Relaxed structures from a DFT study of these cases:
- Mg in place of one Ir atom 0.6 Å below the Si-terminated IrSi(011) surface; axes b < a < c
- Mg in place of one Ir atom 0.8 Å below the Si-terminated IrSi(011) surface; axes b < a < c
- Mg in place of one Ir atom 3.5 Å below the Si-terminated IrSi(011) surface; axes b < a < c

They can include metastable forms, forms that only their symmetry keeps from distorting, and reference structures, such as a clean host or a free molecule. Many lattices were held, and may come from another functional. Learned potentials proposed many of the starting structures, and made any amorphous part.

A slab (31 Ir, 1 Mg and 32 Si atoms), relaxed in rev-vdW-DF2 with the first 20 atoms held:
64
Lattice="9.0045 0 0 -2.1388 8.7468 0 0 0 24.1" pbc="T T F"
Si 1.628 0.965 5.5
Si 7.384 2.563 5.5
Si 5.061 5.339 5.5
Si 1.812 6.936 5.5
Ir 3.87 0.513 6.288
Ir 8.356 0.492 6.288
Ir 2.784 4.865 6.288
Ir 7.303 4.887 6.288
Ir 0.675 2.987 6.55
Ir 5.194 3.008 6.55
Ir -0.377 7.381 6.55
Ir 4.108 7.36 6.55
Si 6.166 0.937 7.338
Si 2.918 2.535 7.338
Si 0.594 5.311 7.338
Si 6.351 6.908 7.338
Si 2.835 0.018 8.418
Si 8.591 1.615 8.418
Si 6.268 4.391 8.418
Si 3.02 5.989 8.418
Ir -0.493 3.925 9.233
Ir 3.997 3.915 9.207
Ir -1.571 8.289 9.211
Ir 2.94 8.301 9.22
Ir 1.893 2.03 9.448
Ir 5.331 6.401 9.449
Ir 6.4 2.052 9.476
Ir 0.842 6.413 9.472
Si 4.13 1.58 10.28
Si 1.82 4.34 10.278
Si -1.432 5.955 10.285
Si 5.249 8.718 10.254
Si 0.859 0.603 11.345
Si 4.287 4.983 11.341
Si 1.954 7.771 11.345
Si 7.506 3.407 11.355
Ir 0.733 2.925 12.146
Ir 4.194 7.307 12.127
Ir 5.237 2.952 12.243
Ir -0.29 7.29 12.202
Ir 3.165 1.039 12.411
Ir 7.656 1.048 12.371
Ir 2.107 5.393 12.433
Ir 6.587 5.432 12.416
Si 5.405 0.588 13.201
Si 3.02 3.331 13.236
Si -0.161 4.972 13.21
Si 6.497 7.749 13.198
Si -0.17 2.292 14.327
Si 5.654 4.001 14.345
Si 3.249 6.694 14.252
Si 0.051 8.393 14.357
Ir 6.538 1.852 15.081
Ir 2.236 2.054 15.096
Ir 1.046 6.179 15.139
Ir 5.485 6.24 15.125
Ir 8.964 0.042 15.303
Ir 7.847 4.394 15.267
Ir 2.279 8.739 15.267
Si 1.045 3.916 15.87
Si -1.183 6.727 15.886
Si 4.518 8.276 15.883
Si 4.394 2.241 16.036
Mg 3.497 4.891 16.262

A slab (31 Ir, 1 Mg and 32 Si atoms), relaxed in rev-vdW-DF2 with the first 20 atoms held:
64
Lattice="9.0045 0 0 -2.1388 8.7468 0 0 0 24.1" pbc="T T F"
Si 1.628 0.965 5.5
Si 7.384 2.563 5.5
Si 5.061 5.339 5.5
Si 1.812 6.936 5.5
Ir 3.87 0.513 6.288
Ir 8.356 0.492 6.288
Ir 2.784 4.865 6.288
Ir 7.303 4.887 6.288
Ir 0.675 2.987 6.55
Ir 5.194 3.008 6.55
Ir -0.377 7.381 6.55
Ir 4.108 7.36 6.55
Si 6.166 0.937 7.338
Si 2.918 2.535 7.338
Si 0.594 5.311 7.338
Si 6.351 6.908 7.338
Si 2.835 0.018 8.418
Si 8.591 1.615 8.418
Si 6.268 4.391 8.418
Si 3.02 5.989 8.418
Ir -0.492 3.932 9.216
Ir 4 3.915 9.243
Ir -1.566 8.285 9.235
Ir 2.952 8.306 9.227
Ir 6.413 2.063 9.449
Ir 5.318 6.41 9.441
Ir 1.886 2.032 9.467
Ir 0.847 6.417 9.479
Si 4.153 1.594 10.245
Si -1.44 5.956 10.244
Si 1.793 4.335 10.266
Si 5.247 8.74 10.261
Si 0.804 0.678 11.346
Si 1.904 7.809 11.334
Si 7.519 3.449 11.354
Si 4.25 5.032 11.352
Ir -0.362 7.353 12.143
Ir 4.164 7.357 12.11
Ir 0.739 2.983 12.2
Ir 5.244 2.979 12.178
Ir 3.127 1.094 12.336
Ir 7.634 1.108 12.39
Ir 2.013 5.514 12.392
Ir 6.55 5.471 12.357
Si 5.35 0.639 13.13
Si 3.025 3.421 13.143
Si 6.438 7.762 13.144
Si -0.231 5.072 13.21
Si 3.067 6.821 14.242
Si -0.361 2.501 14.328
Si 5.543 4.141 14.315
Si -0.1 8.439 14.264
Ir 1.985 2.026 14.931
Ir 6.381 1.965 14.975
Ir 5.381 6.421 14.977
Ir 4.21 0.1 15.198
Ir 8.829 0.178 15.177
Ir 3.182 4.587 15.205
Ir -1.136 4.666 15.347
Si 4.202 2.504 15.819
Si 4.351 8.431 15.809
Si 0.999 3.87 15.967
Mg 1.101 6.486 16.042
Si -1.651 6.878 16.154

A slab (31 Ir, 1 Mg and 32 Si atoms), relaxed in rev-vdW-DF2 with the first 20 atoms held:
64
Lattice="9.0045 0 0 -2.1388 8.7468 0 0 0 24.1" pbc="T T F"
Si 1.628 0.965 5.5
Si 7.384 2.563 5.5
Si 5.061 5.339 5.5
Si 1.812 6.936 5.5
Ir 3.87 0.513 6.288
Ir 8.356 0.492 6.288
Ir 2.784 4.865 6.288
Ir 7.303 4.887 6.288
Ir 0.675 2.987 6.55
Ir 5.194 3.008 6.55
Ir -0.377 7.381 6.55
Ir 4.108 7.36 6.55
Si 6.166 0.937 7.338
Si 2.918 2.535 7.338
Si 0.594 5.311 7.338
Si 6.351 6.908 7.338
Si 2.835 0.018 8.418
Si 8.591 1.615 8.418
Si 6.268 4.391 8.418
Si 3.02 5.989 8.418
Ir -0.484 3.92 9.223
Ir 4.007 3.942 9.229
Ir -1.578 8.282 9.181
Ir 2.919 8.323 9.236
Ir 1.93 2.015 9.52
Ir 6.441 2.045 9.455
Ir 0.83 6.408 9.465
Ir 5.313 6.419 9.457
Si 4.207 1.656 10.211
Si 1.797 4.323 10.315
Si -1.444 5.933 10.303
Si 5.236 8.708 10.291
Si 0.803 0.548 11.302
Si 2.052 7.578 11.315
Si 7.602 3.354 11.381
Si 4.335 4.972 11.379
Ir 5.223 2.791 12.186
Ir -0.204 7.352 12.206
Ir 0.864 2.853 12.276
Ir 4.244 7.269 12.301
Ir 7.72 1.031 12.408
Ir 2.095 5.408 12.432
Ir 6.662 5.35 12.446
Mg 3.029 1.051 12.556
Si 6.58 7.7 13.247
Si 3.14 3.466 13.304
Si -0.133 4.913 13.311
Si 5.589 0.614 13.354
Si -0.126 2.257 14.432
Si 5.703 3.899 14.404
Si 3.27 6.615 14.442
Si 0.063 8.211 14.488
Ir 2.198 1.858 15.042
Ir 5.608 6.237 15.073
Ir 6.642 1.762 15.226
Ir 1.039 6.123 15.197
Ir 2.296 8.703 15.307
Ir 7.915 4.294 15.4
Ir 3.48 4.372 15.424
Ir -2.118 8.73 15.357
Si 4.432 2.277 15.937
Si 4.588 8.216 15.928
Si 1.183 3.844 15.951
Si -1.181 6.628 15.981
